Relaxed structures: amorphous Si oxynitride with 21% N

A learned potential made each cell by melting and quenching, and DFT then relaxed it at 0 K.

A cell of the glass, with its volume free (N14O51Si36), relaxed in r2SCAN+rVV10:
101
Lattice="11.3433 0 0 0 11.3433 0 0 0 11.3433" pbc="T T T"
O 8.937 7.846 0.212
Si 4.353 10.152 0.151
O 4.767 4.526 0.296
Si 5.002 2.955 0.371
O 3.044 11.08 0.405
O 10.425 2.635 0.509
Si 9.352 3.868 0.513
O 9.965 5.367 0.537
O 3.562 2.285 0.58
O 8.085 10.588 0.797
O 4.267 6.937 1.051
Si 2.791 1.064 1.296
Si 9.479 6.733 1.267
O 10.409 0.032 1.48
O 1.231 1.442 1.464
O 6.072 2.612 1.549
O 4.734 9.42 1.545
Si 10.976 1.549 1.608
O 8.524 3.71 1.872
O 10.804 7.225 2.074
Si 9.097 10.576 2.071
Si 4.48 7.985 2.243
O 8.206 6.576 2.277
Si 7.059 3.493 2.493
O 3.494 0.844 2.748
O 6.319 4.893 2.781
O 9.451 9.169 2.845
O 10.417 2.106 3.08
Si 6.92 6.332 3.241
N 8.409 0.169 3.266
N 5.677 7.444 3.324
O 3.328 7.964 3.414
Si 10.428 7.982 3.461
Si 9.009 1.712 3.805
N 7.591 2.703 3.882
O 2.139 2.574 4.032
Si 3.549 1.73 4.09
O 4.928 2.59 4.244
O 0.29 8.7 4.27
O 9.898 6.737 4.409
Si 4.42 7.434 4.577
O 7.398 6.246 4.79
Si 6.356 2.177 4.946
O 1.455 4.971 4.875
Si 7.988 11.257 4.902
O 6.488 0.551 5.145
Si 1.31 3.359 5.187
O 3.609 0.87 5.429
O 9.068 1.128 5.358
N 4.049 6.067 5.46
Si 8.824 6.164 5.501
O 4.788 8.695 5.525
O 8.162 9.794 5.569
O 2.27 10.026 5.573
Si 0.86 9.24 5.668
Si 2.873 5.055 5.762
N 0.193 2.58 6.14
O 6.609 2.95 6.335
O 8.748 4.705 6.271
O 11.22 10.361 6.334
N 2.616 3.548 6.531
Si 2.977 11.191 6.469
O 9.104 7.184 6.688
O 1.066 8.051 6.778
Si 4.904 9.096 7.061
Si 7.776 3.71 7.173
Si 7.874 9.782 7.185
O 4.179 10.53 7.329
Si 1.619 2.447 7.37
O 7.848 0.012 7.522
N 1.832 0.713 7.45
O 6.456 9.118 7.486
Si 10.61 2.391 7.59
Si 0.35 11.091 7.739
N 8.937 2.605 7.823
O 4.168 7.999 7.959
O 9.016 9.155 8.144
N 10.465 0.761 8.247
Si 9.351 7.553 8.213
Si 8.777 0.962 8.44
Si 0.832 8.249 8.391
O 0.566 2.956 8.53
N 6.936 4.154 8.598
O 0.725 9.844 8.714
O 10.852 7.409 8.754
N 8.297 6.741 9.219
O 1.979 7.66 9.323
Si 3.576 7.797 9.431
Si 7.212 2.73 9.834
Si 7.527 5.293 9.76
N 7.844 1.008 9.905
O 4.094 6.365 9.929
O 7.216 9.271 10.197
O 5.69 2.483 10.335
O 4.016 9.05 10.363
Si 7.675 7.723 10.521
N 8.211 3.894 10.619
Si 7.219 10.851 10.803
N 6.609 6.375 10.889
O 5.631 11.084 11.083
Si 4.967 6.055 11.25

A cell of the glass, with its volume free (N14O53Si37), relaxed in r2SCAN+rVV10:
104
Lattice="11.2416 0 0 0 11.2416 0 0 0 11.2416" pbc="T T T"
N 8.759 1.694 0.199
Si 4.826 3.197 0.162
Si 7.814 3.133 0.341
Si 10.892 10.143 0.365
O 6.65 6.207 0.47
O 0.54 1.942 0.757
O 1.515 4.398 0.84
Si 0.122 5.248 0.803
O 6.825 10.859 0.85
Si 1.92 2.781 0.976
O 10.266 4.152 1.353
O 0.885 10.012 1.411
O 9.689 10.606 1.358
N 4.924 4.08 1.63
Si 6.347 5.136 1.699
N 7.591 3.93 1.823
O 0.068 6.507 1.844
O 6.639 8.484 2.108
O 9.386 8.303 2.246
Si 6.665 10.105 2.238
O 3.113 9.64 2.432
N 2.699 2.417 2.477
Si 9.109 4.239 2.5
Si 9.335 9.85 2.733
Si 3.836 3.692 2.847
Si 10.08 6.973 2.818
O 8.977 5.797 2.875
Si 1.579 9.931 2.877
O 6.186 5.997 3.034
O 5.353 10.596 2.993
O 7.918 10.448 3.181
Si 6.369 7.537 3.426
O 9.601 3.224 3.632
Si 4.264 9.534 3.551
O 1.283 8.578 3.769
N 1.211 0.153 3.86
Si 1.978 1.762 3.95
O 4.938 8.113 3.943
O 10.265 10.044 4.003
N 3.699 4.492 4.205
O 1.424 5.868 4.353
O 1.221 3.12 4.503
N 10.389 7.215 4.461
O 7.577 7.668 4.492
Si 0.832 7.331 4.724
Si 2.166 4.487 4.847
O 7.858 1.884 4.921
O 3.629 10.103 4.894
O 3.158 1.502 5.04
Si 9.393 2.408 5.009
Si 11.136 11 4.968
O 10.38 1.153 5.242
O 5.507 0.642 5.416
Si 8.906 7.265 5.36
Si 3.966 0.246 5.628
Si 7.027 0.867 5.855
O 7.823 10.709 5.924
O 8.637 5.783 5.994
O 9.69 3.393 6.24
O 1.248 7.655 6.268
O 2.284 4.448 6.446
O 0.072 10.133 6.37
N 9.077 8.433 6.544
Si 9.679 4.878 6.833
O 11.133 5.58 6.875
Si 8.103 9.697 7.144
O 3.499 11.066 7.098
O 6.985 1.466 7.323
Si 10.412 9.158 7.391
Si 0.773 6.77 7.558
Si 2.827 4.772 7.894
O 4.436 4.985 7.899
O 6.701 9.41 7.889
O 9.339 10.166 8.168
O 9.284 4.793 8.378
O 2.014 6.116 8.378
N 11.035 7.879 8.452
Si 3.737 0.111 8.639
Si 6.238 1.784 8.705
O 6.542 3.424 8.672
N 4.548 1.636 8.8
O 2.396 3.501 8.822
Si 5.65 4.757 8.955
O 6.474 6.144 9.121
O 2.355 0.728 9.296
O 4.532 10.115 9.312
Si 6.162 9.893 9.355
Si 3.075 2.213 9.502
N 6.825 0.272 9.594
Si 9.798 4.428 9.84
O 10.577 2.975 9.962
Si 10.28 7.422 9.993
O 8.647 7.304 10.068
O 4.893 4.422 10.345
Si 7.053 7.058 10.347
O 6.43 8.592 10.327
O 10.851 0.141 10.535
N 10.764 5.765 10.491
O 8.37 4.274 10.592
O 10.709 8.684 10.934
Si 10.471 1.681 10.994
Si 7.247 0.82 11.123
N 6.318 2.315 11.228
N 3.27 2.492 11.171

A cell of the glass, with its volume free (N14O51Si36), relaxed in r2SCAN+rVV10:
101
Lattice="11.4812 0 0 0 11.4812 0 0 0 11.4812" pbc="T T T"
N 2.367 2.471 0.072
O 9.937 8.548 0.32
O 8.184 10.588 0.318
O 4.815 1.372 0.818
N 3.631 4.611 0.948
Si 4.648 6.009 0.923
O 0.966 8.683 1.046
O 8.442 6.769 1.331
O 4.104 7.457 1.4
O 6.288 8.901 1.427
Si 2.567 3.431 1.606
Si 7.435 10.058 1.638
N 3.963 10.278 1.644
Si 5.021 11.475 1.599
O 6.069 5.755 1.662
Si 9.406 8.014 1.716
Si 4.728 8.831 2.034
O 6.544 11.367 2.143
O 1.339 4.349 2.201
Si 7.409 6.204 2.432
O 10.643 7.514 2.623
Si 0.645 8.181 2.57
N 8.638 9.281 2.594
O 2.968 2.498 2.955
O 1.579 6.96 3.05
O 8.058 5.06 3.426
Si 1.548 5.372 3.446
O 0.665 9.514 3.483
O 1.302 0.673 3.562
O 4.781 8.641 3.652
N 7.257 7.298 3.83
O 2.956 5.154 4.23
Si 8.16 8.728 4.151
Si 0.509 10.917 4.248
Si 2.434 1.627 4.27
O 0.419 4.986 4.55
O 10.466 11.364 4.599
Si 7.453 5.868 4.765
O 7.482 10.052 4.804
O 6.125 4.985 4.998
N 3.577 0.573 5.106
Si 4.534 8.418 5.221
O 9.319 8.329 5.251
O 5.594 2.469 5.403
O 1.834 2.458 5.584
O 4.301 6.891 5.593
O 3.258 9.301 5.658
O 1.196 10.795 5.717
Si 3.344 5.625 5.753
Si 2.777 10.774 6.032
Si 10.18 0.33 6.141
Si 4.896 1.172 6.06
Si 5.604 3.934 6.09
Si 0.48 5.331 6.126
O 5.743 8.846 6.204
Si 6.747 10.103 6.25
N 8.146 6.178 6.297
O 10.796 6.398 6.323
O 5.931 11.469 6.357
O 8.736 1.092 6.466
O 4.122 4.409 6.5
Si 9.48 7.283 6.485
O 9.103 3.784 6.737
N 2.007 5.961 6.719
N 11.034 1.683 6.771
Si 1 2.519 7.041
O 10.269 10.501 7.069
Si 9.513 2.318 7.276
Si 8.021 4.83 7.348
N 0.518 4.127 7.401
O 6.592 4.073 7.368
O 4.386 1.693 7.52
O 7.742 9.854 7.488
O 2.939 11.07 7.625
N 9.755 8.081 8.018
Si 9.252 9.751 8.069
Si 1.545 5.273 8.289
Si 3.226 0.988 8.412
N 1.855 2.005 8.526
O 8.32 5.373 8.834
O 0.572 6.459 8.8
O 9.28 2.367 8.858
Si 10.873 7.462 9.196
O 9.294 10.489 9.5
N 2.301 4.519 9.658
O 3.769 0.713 9.926
O 0.16 8.692 9.933
Si 1.533 2.921 10.023
Si 9.138 5.259 10.202
O 11.44 2.88 10.284
O 4.6 3.191 10.314
O 10.04 6.555 10.293
Si 9.808 2.653 10.389
Si 3.754 4.57 10.653
O 4.685 5.928 10.721
Si 3.928 1.883 11.036
Si 9.462 11.154 10.971
O 9.434 1.262 11.117
N 9.145 3.976 11.132
Si 11.372 9.206 11.436
O 10.988 10.776 11.48

A cell of the glass, with its volume free (N14O53Si37), relaxed in r2SCAN+rVV10:
104
Lattice="11.3852 0 0 0 11.3852 0 0 0 11.3852" pbc="T T T"
N 7.439 7.041 0.045
O 5.142 8.726 0.041
O 2.629 7.238 0.206
Si 5.836 7.238 0.225
O 0.546 1.41 0.522
Si 5.616 10.152 0.575
O 3.369 4.9 0.702
Si 2.022 4.103 0.952
O 0.477 8.227 1.101
O 9.69 5.84 1.244
Si 8.245 1.49 1.266
O 4.52 11.137 1.255
O 8.699 11.294 1.292
Si 8.297 6.824 1.397
Si 2.045 7.959 1.493
O 0.766 4.905 1.613
O 5.195 6.813 1.725
O 2.853 9.297 1.718
O 6.688 9.85 1.768
Si 1.345 1.582 1.938
O 2.406 2.832 1.893
N 9.038 8.407 1.863
O 9.411 2.315 1.996
O 6.922 1.696 2.188
Si 10.682 8.197 2.203
Si 8.246 9.946 2.165
O 2.107 0.26 2.297
Si 3.365 10.676 2.275
Si 10.787 5.372 2.4
O 7.483 6.022 2.639
Si 5.868 6.007 2.936
O 2.173 7.288 3.016
O 0.346 1.922 3.13
O 5.075 4.539 3.124
N 11.003 6.845 3.24
O 11.041 9.406 3.237
Si 10.282 2.576 3.319
O 10.352 4.191 3.423
Si 6.39 1.859 3.702
N 4.661 1.985 3.837
O 3.908 10.63 3.797
Si 4.066 3.546 3.932
N 8.514 10.253 3.898
Si 1.04 7.084 4.158
O 5.663 6.74 4.367
O 7.141 3.086 4.479
Si 9.974 9.564 4.451
N 6.3 0.388 4.589
O 9.74 1.787 4.615
Si 4.588 0.435 4.665
N 2.899 3.822 4.97
O 1.139 5.835 5.121
Si 7.489 10.776 5.217
O 9.683 8.21 5.324
N 10.908 10.598 5.435
O 1.411 8.371 5.493
Si 10.065 0.667 5.756
Si 2.37 5.055 5.9
Si 5.249 6.259 5.856
Si 6.993 3.711 5.988
O 5.694 4.687 6.03
O 6.746 9.555 5.993
O 3.918 0.276 6.133
N 3.545 6.387 6.058
N 8.492 0.287 6.351
O 8.282 4.564 6.423
Si 0.544 9.675 6.442
Si 2.735 7.744 6.63
O 3.717 9.022 6.74
O 11.039 1.296 6.858
O 6.073 7.16 6.911
Si 9.738 7.877 6.936
O 6.864 2.482 7.018
O 9.948 6.309 7.19
O 1.729 10.492 7.182
Si 3.377 10.562 7.196
Si 6.809 8.548 7.274
O 1.736 4.813 7.381
O 10.988 8.808 7.441
O 10.567 3.751 7.49
Si 7.769 1.247 7.602
Si 9.355 4.855 7.597
O 8.366 8.316 7.639
O 1.851 7.371 7.917
Si 10.629 2.234 8.072
O 6.641 0.367 8.31
Si 1.515 5.879 8.624
O 6.112 9.205 8.566
O 4.124 10.876 8.605
N 9.007 1.893 8.654
Si 5.705 10.69 9.057
O 0.348 1.874 9.216
N 8.804 4.651 9.273
O 2.804 5.579 9.545
N 0.105 5.86 9.507
Si 8.816 2.974 10.011
Si 10.308 4.982 10.094
O 4.982 6.342 10.556
O 6.038 10.957 10.616
Si 0.364 2.493 10.709
N 10.317 3.412 10.792
O 1.587 3.514 10.895
Si 3.465 6.033 10.913
O 7.967 2.186 11.18
